Relaxed structures from a DFT study of C on Si's site at the 30° Shockley partial in Si (Fd-3m)

They can include metastable forms and reference structures, such as a clean host or a free molecule. Learned potentials proposed many of the starting structures, and made any amorphous part.

The defect in the dipole's cell (CSi575, charge +2), relaxed in r2SCAN:
576
Lattice="20.5541 -18.8822 0.9265 19.5229 18.8822 -0.7957 0 0 15.3992" pbc="T T T"
Si 11.99 9.034 -0.321
Si 27.573 9.818 -0.265
Si 16.498 5.892 -0.154
Si 25.39 6.665 -0.174
Si 25.366 9.016 -0.185
Si 14.229 9.814 -0.205
Si 14.255 12.184 -0.184
Si 16.552 3.534 -0.086
Si 23.239 3.528 -0.071
Si 23.178 5.882 -0.126
Si 18.726 6.666 -0.126
Si 18.706 9.025 -0.142
Si 20.931 9.804 -0.139
Si 20.94 12.163 -0.11
Si 23.159 12.946 -0.137
Si 16.498 12.953 -0.121
Si 23.194 15.304 -0.067
Si 21.027 2.742 -0.048
Si 30.002 3.446 0.01
Si 16.556 15.314 -0.043
Si 18.798 16.105 -0.021
Si 12.376 -0.408 0.141
Si 18.914 -0.396 0.081
Si 14.55 0.392 0.068
Si 21.12 0.386 0.059
Si 12.422 -2.776 0.267
Si 25.766 -2.741 0.253
Si 28.09 -6.65 0.402
Si 10.289 -6.035 0.437
Si 10.283 -3.726 0.436
Si 30.326 -3.433 0.436
Si 30.323 -5.826 0.502
Si 8.05 -6.731 0.553
Si 5.878 -2.775 0.667
Si 32.568 -2.657 0.833
Si 5.952 -0.393 0.845
Si 3.785 0.411 0.941
Si 39.551 -0.409 1.068
Si 37.36 0.399 1.123
Si 4.058 2.766 1.168
Si 6.327 3.534 1.243
Si 32.777 -0.283 1.264
Si 6.375 5.899 1.322
Si 32.782 3.507 1.503
Si 33.067 5.869 1.5
Si 8.624 6.654 1.519
Si 28.709 6.722 1.61
Si 28.691 9.057 1.634
Si 10.874 9.847 1.576
Si 9.183 -0.623 1.715
Si 10.947 2.698 1.68
C 30.904 2.885 1.694
Si 13.133 5.884 1.679
Si 26.515 5.89 1.737
Si 15.354 9.035 1.733
Si 24.257 9.795 1.747
Si 13.172 3.52 1.762
Si 26.555 3.535 1.793
Si 19.844 5.882 1.808
Si 15.365 6.671 1.756
Si 22.063 6.661 1.799
Si 22.039 9.016 1.784
Si 17.587 9.809 1.779
Si 24.256 12.146 1.772
Si 17.605 12.171 1.808
Si 19.835 12.951 1.823
Si 28.903 -0.28 1.915
Si 24.477 0.388 1.934
Si 17.682 2.747 1.862
Si 24.354 2.742 1.856
Si 19.904 3.526 1.867
Si 19.886 15.311 1.9
Si 22.111 16.106 1.879
Si 15.595 -0.397 2.042
Si 22.271 -0.402 1.974
Si 11.243 0.371 2.039
Si 17.803 0.393 2.004
Si 17.946 -16.115 2.108
Si 20.174 -15.319 2.085
Si 20.176 -3.54 2.114
Si 15.726 -2.752 2.131
Si 22.395 -2.756 2.117
Si 20.238 -12.96 2.162
Si 15.773 -12.215 2.218
Si 22.469 -12.174 2.174
Si 15.796 -9.848 2.24
Si 22.492 -9.81 2.203
Si 18.018 -9.051 2.201
Si 24.726 -9.025 2.247
Si 18.007 -6.688 2.185
Si 24.724 -6.656 2.224
Si 13.572 -5.905 2.248
Si 20.227 -5.9 2.174
Si 13.526 -3.551 2.195
Si 26.938 -3.478 2.218
Si 30.894 0.949 2.153
Si 26.96 -5.855 2.299
Si 9.169 -2.882 2.327
Si 29.174 -2.632 2.292
Si 29.199 -9.845 2.401
Si 11.39 -9.063 2.355
Si 11.376 -6.726 2.374
Si 31.449 -6.652 2.457
Si 6.946 -5.963 2.498
Si 6.962 -3.622 2.544
Si 33.694 -5.886 2.65
Si 33.732 -3.516 2.726
Si 7.253 0.369 2.696
Si 36.005 -2.77 2.81
Si 2.714 -0.407 2.858
Si 0.521 0.399 2.914
Si 36.279 -0.418 3.032
Si 34.11 0.383 3.122
Si 7.473 2.709 3.153
Si 34.107 2.76 3.297
Si 29.958 3.617 3.301
Si 32.027 6.721 3.432
Si 9.745 3.438 3.537
Si 9.75 5.83 3.477
Si 29.82 5.944 3.49
Si 11.989 9.036 3.529
Si 11.985 6.654 3.577
Si 14.227 9.822 3.644
Si 27.587 9.802 3.587
Si 14.316 2.74 3.728
Si 27.748 2.774 3.663
Si 16.493 5.887 3.698
Si 23.188 5.881 3.721
Si 18.721 6.665 3.725
Si 25.401 6.668 3.668
Si 18.705 9.025 3.707
Si 25.372 9.019 3.662
Si 20.931 9.804 3.711
Si 14.246 12.195 3.666
Si 20.945 12.164 3.738
Si 23.168 12.947 3.711
Si 16.491 12.956 3.734
Si 27.704 0.414 3.806
Si 21.033 2.743 3.802
Si 16.545 3.528 3.767
Si 23.245 3.526 3.777
Si 16.542 15.317 3.815
Si 23.216 15.307 3.778
Si 18.782 16.106 3.835
Si 18.957 -0.393 3.92
Si 25.534 -0.393 3.9
Si 21.164 0.389 3.898
Si 21.264 -16.115 4.004
Si 16.814 -15.318 4.025
Si 23.507 -15.32 4.024
Si 19.058 -2.75 4.029
Si 12.224 -0.426 4.048
Si 14.438 0.389 3.95
Si 16.903 -12.965 4.121
Si 23.574 -12.959 4.102
Si 19.126 -12.178 4.091
Si 19.141 -9.819 4.121
Si 21.367 -9.034 4.123
Si 21.353 -6.674 4.106
Si 16.903 -5.894 4.11
Si 23.58 -5.893 4.132
Si 16.849 -3.539 4.055
Si 23.533 -3.535 4.063
Si 12.414 -2.773 4.125
Si 25.754 -2.736 4.102
Si 25.816 -12.182 4.164
Si 25.845 -9.813 4.185
Si 14.713 -9.034 4.171
Si 14.694 -6.682 4.16
Si 28.096 -6.649 4.248
Si 12.509 -9.832 4.252
Si 28.084 -9.031 4.299
Si 10.246 -5.915 4.295
Si 30.333 -5.831 4.344
Si 10.223 -3.554 4.3
Si 30.355 -3.441 4.277
Si 8.049 -6.732 4.409
Si 5.919 -2.795 4.511
Si 6.131 -0.431 4.633
Si 30.945 0.675 4.641
Si 32.629 -2.728 4.66
Si 3.921 0.392 4.744
Si 32.962 -0.396 5.006
Si 39.481 -0.407 4.956
Si 37.281 0.393 5.022
Si 4.077 2.757 5.006
Si 6.34 3.523 5.077
Si 6.382 5.893 5.163
Si 30.938 2.901 5.325
Si 33.14 3.617 5.281
Si 33.141 5.952 5.335
Si 8.628 6.652 5.364
Si 10.872 9.848 5.427
Si 10.919 2.685 5.547
Si 13.124 5.874 5.532
Si 28.727 6.655 5.475
Si 28.706 9.009 5.485
Si 29.008 -0.328 5.647
Si 13.157 3.505 5.617
Si 26.609 3.542 5.606
Si 26.514 5.889 5.587
Si 15.359 6.664 5.607
Si 22.067 6.66 5.644
Si 15.352 9.03 5.58
Si 22.04 9.015 5.633
Si 17.587 9.804 5.628
Si 24.257 9.791 5.597
Si 24.252 12.141 5.626
Si 17.687 2.749 5.709
Si 24.392 2.746 5.691
Si 19.906 3.527 5.715
Si 19.847 5.883 5.655
Si 17.608 12.166 5.654
Si 19.839 12.949 5.67
Si 19.893 15.309 5.742
Si 22.121 16.106 5.719
Si 15.63 -0.398 5.848
Si 17.829 0.394 5.825
Si 24.46 0.393 5.826
Si 17.906 -16.117 5.946
Si 20.146 -15.321 5.93
Si 22.259 -0.396 5.852
Si 20.227 -12.962 6.012
Si 22.459 -12.174 6.025
Si 18.017 -6.67 6.039
Si 20.235 -5.889 6.025
Si 13.532 -3.558 6.043
Si 20.181 -3.532 5.966
Si 15.731 -2.754 5.971
Si 22.399 -2.75 5.969
Si 11.088 0.352 5.988
Si 15.825 -12.154 6.061
Si 15.825 -9.805 6.089
Si 22.486 -9.811 6.052
Si 18.04 -9.025 6.052
Si 24.721 -9.029 6.097
Si 24.72 -6.662 6.071
Si 13.576 -5.913 6.089
Si 26.956 -5.867 6.144
Si 26.931 -3.495 6.058
Si 29.168 -2.664 6.119
Si 29.199 -9.847 6.249
Si 11.391 -9.074 6.18
Si 11.378 -6.736 6.176
Si 31.444 -6.65 6.312
Si 9.143 -2.873 6.306
Si 6.94 -5.966 6.355
Si 6.944 -3.627 6.426
Si 33.688 -5.895 6.516
Si 33.73 -3.527 6.605
Si 7.088 0.396 6.648
Si 35.989 -2.766 6.675
Si 2.774 -0.406 6.654
Si 0.576 0.398 6.722
Si 36.133 -0.402 6.932
Si 9.14 -0.62 6.959
Si 33.919 0.421 7.036
Si 7.44 2.727 7.024
Si 34.151 2.778 7.193
Si 9.741 5.835 7.331
Si 32.037 6.714 7.284
Si 9.726 3.446 7.394
Si 29.862 3.55 7.375
Si 29.838 5.901 7.394
Si 11.98 6.653 7.428
Si 11.988 9.034 7.378
Si 27.586 9.788 7.424
Si 16.499 5.893 7.547
Si 25.397 6.66 7.52
Si 25.372 9.01 7.51
Si 14.229 9.811 7.494
Si 14.255 12.179 7.515
Si 27.876 0.423 7.612
Si 14.332 2.74 7.576
Si 21.042 2.743 7.646
Si 27.677 2.767 7.554
Si 16.555 3.534 7.617
Si 23.261 3.526 7.615
Si 23.184 5.879 7.57
Si 18.728 6.666 7.575
Si 18.707 9.025 7.558
Si 20.933 9.802 7.563
Si 20.94 12.162 7.591
Si 23.16 12.944 7.564
Si 16.498 12.951 7.579
Si 23.193 15.303 7.633
Si 25.657 -0.39 7.722
Si 16.558 15.312 7.658
Si 18.798 16.104 7.679
Si 21.267 -16.115 7.839
Si 12.376 -0.41 7.842
Si 18.919 -0.393 7.78
Si 14.55 0.391 7.769
Si 21.128 0.388 7.757
Si 16.85 -15.322 7.91
Si 23.512 -15.324 7.859
Si 23.576 -12.963 7.945
Si 19.127 -12.176 7.946
Si 16.842 -3.534 7.906
Si 23.54 -3.53 7.911
Si 19.053 -2.749 7.879
Si 25.768 -2.741 7.948
Si 16.905 -12.962 7.976
Si 25.819 -12.191 8.007
Si 19.147 -9.816 7.973
Si 25.843 -9.82 8.032
Si 14.711 -9.034 8.024
Si 21.371 -9.032 7.975
Si 14.684 -6.682 8.014
Si 21.359 -6.671 7.956
Si 16.896 -5.89 7.962
Si 23.586 -5.89 7.981
Si 12.422 -2.779 7.967
Si 12.498 -9.822 8.103
Si 28.082 -9.036 8.147
Si 28.089 -6.654 8.099
Si 10.291 -6.039 8.138
Si 10.283 -3.729 8.136
Si 30.329 -3.435 8.133
Si 8.057 -6.753 8.248
Si 30.322 -5.828 8.197
Si 5.878 -2.778 8.37
Si 32.598 -2.715 8.53
Si 5.951 -0.395 8.545
Si 3.784 0.409 8.639
Si 39.542 -0.409 8.765
Si 37.347 0.395 8.819
Si 4.048 2.766 8.867
Si 6.319 3.533 8.943
Si 32.814 -0.376 8.986
Si 6.371 5.899 9.022
Si 33.113 3.606 9.158
Si 33.135 5.944 9.196
Si 8.621 6.652 9.218
Si 28.713 6.699 9.324
Si 28.697 9.039 9.339
Si 10.872 9.846 9.276
Si 9.182 -0.625 9.415
Si 10.946 2.697 9.38
Si 30.907 2.876 9.382
Si 13.133 5.884 9.379
Si 26.514 5.89 9.439
Si 15.353 9.036 9.435
Si 24.264 9.789 9.447
Si 13.171 3.52 9.462
Si 26.569 3.539 9.492
Si 19.85 5.881 9.508
Si 15.365 6.672 9.457
Si 22.072 6.656 9.499
Si 22.045 9.012 9.484
Si 17.587 9.809 9.479
Si 24.259 12.14 9.471
Si 17.605 12.17 9.509
Si 19.835 12.951 9.523
Si 28.839 -0.375 9.635
Si 24.493 0.39 9.632
Si 17.694 2.748 9.562
Si 24.368 2.744 9.553
Si 19.921 3.525 9.568
Si 19.886 15.31 9.601
Si 22.11 16.105 9.579
Si 15.597 -0.397 9.742
Si 22.283 -0.397 9.672
Si 11.242 0.37 9.739
Si 17.806 0.393 9.702
Si 17.956 -16.119 9.81
Si 20.179 -15.322 9.785
Si 20.182 -3.532 9.813
Si 15.727 -2.752 9.83
Si 22.401 -2.752 9.816
Si 20.236 -12.963 9.862
Si 15.822 -12.16 9.917
Si 22.465 -12.179 9.874
Si 15.824 -9.809 9.939
Si 22.486 -9.817 9.903
Si 18.04 -9.027 9.9
Si 24.719 -9.038 9.946
Si 18.018 -6.671 9.885
Si 24.71 -6.674 9.923
Si 13.573 -5.907 9.948
Si 20.236 -5.889 9.873
Si 13.527 -3.552 9.895
Si 26.906 -3.523 9.915
Si 26.942 -5.887 9.999
Si 9.169 -2.885 10.027
Si 29.13 -2.701 9.993
Si 30.895 0.618 9.986
Si 29.197 -9.847 10.101
Si 11.393 -9.071 10.057
Si 11.377 -6.732 10.075
Si 31.447 -6.654 10.157
Si 6.953 -5.979 10.196
Si 6.965 -3.634 10.243
Si 33.696 -5.905 10.357
Si 33.743 -3.542 10.437
Si 7.253 0.369 10.394
Si 36.009 -2.776 10.514
Si 2.713 -0.406 10.556
Si 0.519 0.398 10.611
Si 36.286 -0.423 10.74
Si 34.12 0.379 10.835
Si 7.471 2.71 10.851
Si 34.191 2.757 11.035
Si 32.031 6.708 11.143
Si 9.743 3.439 11.236
Si 9.748 5.83 11.177
Si 11.988 9.037 11.23
Si 29.813 3.691 11.331
Si 29.797 5.999 11.267
Si 11.984 6.655 11.277
Si 14.226 9.821 11.349
Si 27.597 9.783 11.3
Si 14.319 2.739 11.426
Si 27.669 2.763 11.426
Si 16.494 5.887 11.397
Si 23.194 5.878 11.425
Si 18.723 6.664 11.423
Si 25.408 6.664 11.376
Si 18.707 9.024 11.406
Si 25.377 9.015 11.366
Si 20.933 9.803 11.409
Si 14.246 12.194 11.377
Si 20.947 12.163 11.437
Si 23.17 12.946 11.409
Si 16.491 12.955 11.436
Si 27.701 0.396 11.533
Si 21.052 2.744 11.507
Si 16.548 3.527 11.464
Si 23.272 3.524 11.49
Si 16.543 15.315 11.52
Si 23.217 15.306 11.476
Si 18.783 16.106 11.537
Si 18.96 -0.392 11.618
Si 25.528 -0.4 11.608
Si 14.438 0.388 11.649
Si 21.169 0.389 11.596
Si 21.253 -16.116 11.715
Si 23.5 -15.323 11.729
Si 19.061 -2.748 11.728
Si 12.224 -0.427 11.747
Si 16.871 -15.319 11.758
Si 16.914 -12.961 11.827
Si 23.57 -12.962 11.804
Si 19.132 -12.175 11.795
Si 19.145 -9.816 11.823
Si 21.369 -9.034 11.824
Si 21.352 -6.675 11.807
Si 16.905 -5.893 11.811
Si 23.578 -5.897 11.833
Si 16.851 -3.537 11.755
Si 23.527 -3.539 11.764
Si 12.414 -2.774 11.825
Si 25.747 -2.747 11.802
Si 25.812 -12.185 11.865
Si 25.841 -9.817 11.885
Si 14.715 -9.033 11.874
Si 14.694 -6.682 11.862
Si 28.091 -6.657 11.95
Si 12.511 -9.841 11.955
Si 28.081 -9.037 12
Si 10.247 -5.919 11.995
Si 30.329 -5.838 12.046
Si 10.223 -3.557 12
Si 30.343 -3.451 11.98
Si 8.053 -6.746 12.113
Si 5.92 -2.797 12.206
Si 6.131 -0.432 12.33
Si 32.625 -2.737 12.355
Si 3.922 0.392 12.442
Si 30.94 0.617 12.448
Si 32.986 -0.414 12.731
Si 39.49 -0.407 12.657
Si 37.294 0.395 12.725
Si 4.078 2.757 12.707
Si 6.34 3.524 12.777
Si 6.382 5.893 12.863
Si 33.124 3.599 12.983
Si 33.136 5.938 13.048
Si 8.628 6.653 13.064
Si 10.872 9.85 13.128
Si 10.919 2.685 13.244
Si 30.937 2.841 13.221
Si 13.124 5.874 13.231
Si 28.727 6.664 13.249
Si 28.705 9.016 13.227
Si 13.157 3.505 13.314
Si 26.515 5.89 13.304
Si 15.359 6.663 13.306
Si 22.067 6.66 13.344
Si 15.353 9.028 13.281
Si 22.04 9.015 13.332
Si 17.588 9.804 13.327
Si 24.257 9.792 13.297
Si 24.252 12.142 13.325
Si 28.985 -0.361 13.388
Si 17.688 2.748 13.407
Si 24.397 2.746 13.433
Si 19.908 3.526 13.413
Si 26.614 3.543 13.377
Si 19.848 5.883 13.355
Si 17.61 12.166 13.354
Si 19.84 12.949 13.368
Si 19.895 15.309 13.442
Si 22.122 16.106 13.418
Si 15.631 -0.398 13.547
Si 17.829 0.393 13.523
Si 24.452 0.39 13.531
Si 22.252 -0.398 13.554
Si 17.906 -16.118 13.694
Si 20.146 -15.322 13.655
Si 20.226 -12.964 13.719
Si 22.458 -12.176 13.729
Si 18.015 -6.673 13.74
Si 20.233 -5.891 13.727
Si 13.532 -3.558 13.743
Si 20.179 -3.534 13.667
Si 15.731 -2.754 13.672
Si 22.398 -2.752 13.672
Si 11.088 0.353 13.687
Si 15.82 -12.162 13.765
Si 15.823 -9.811 13.791
Si 22.484 -9.814 13.755
Si 18.038 -9.029 13.753
Si 24.718 -9.033 13.799
Si 24.715 -6.668 13.773
Si 13.576 -5.913 13.791
Si 26.949 -5.877 13.846
Si 26.917 -3.51 13.76
Si 29.151 -2.69 13.827
Si 11.391 -9.075 13.883
Si 11.379 -6.736 13.876
Si 29.2 -9.846 13.951
Si 31.444 -6.648 14.015
Si 9.143 -2.872 14.004
Si 6.939 -5.963 14.051
Si 6.944 -3.625 14.122
Si 33.685 -5.88 14.224
Si 33.717 -3.505 14.316
Si 7.088 0.396 14.346
Si 35.986 -2.762 14.376
Si 2.778 -0.406 14.354
Si 0.583 0.399 14.423
Si 36.158 -0.4 14.636
Si 9.14 -0.619 14.657
Si 33.953 0.421 14.736
Si 7.444 2.727 14.722
Si 34.048 2.78 14.949
Si 9.742 5.835 15.031
Si 32.027 6.713 14.992
Si 9.729 3.447 15.092
Si 29.863 5.83 15.149
Si 11.981 6.654 15.127
Si 27.846 0.417 15.325
Si 14.33 2.74 15.273
Si 27.745 2.762 15.316
Si 25.636 -0.395 15.428
Si 21.279 -16.115 15.55
Si 16.782 -15.326 15.646
Si 23.52 -15.323 15.564
Si 23.579 -12.961 15.647
Si 16.84 -3.537 15.607
Si 23.538 -3.532 15.614
Si 19.05 -2.752 15.58
Si 16.892 -12.972 15.683
Si 19.118 -12.182 15.65
Si 25.821 -12.189 15.709
Si 19.14 -9.822 15.675
Si 25.845 -9.818 15.733
Si 14.706 -9.04 15.725
Si 21.366 -9.035 15.677
Si 14.682 -6.687 15.716
Si 21.356 -6.674 15.657
Si 16.893 -5.895 15.663
Si 23.584 -5.891 15.683
Si 12.494 -9.823 15.805
Si 28.083 -9.033 15.849
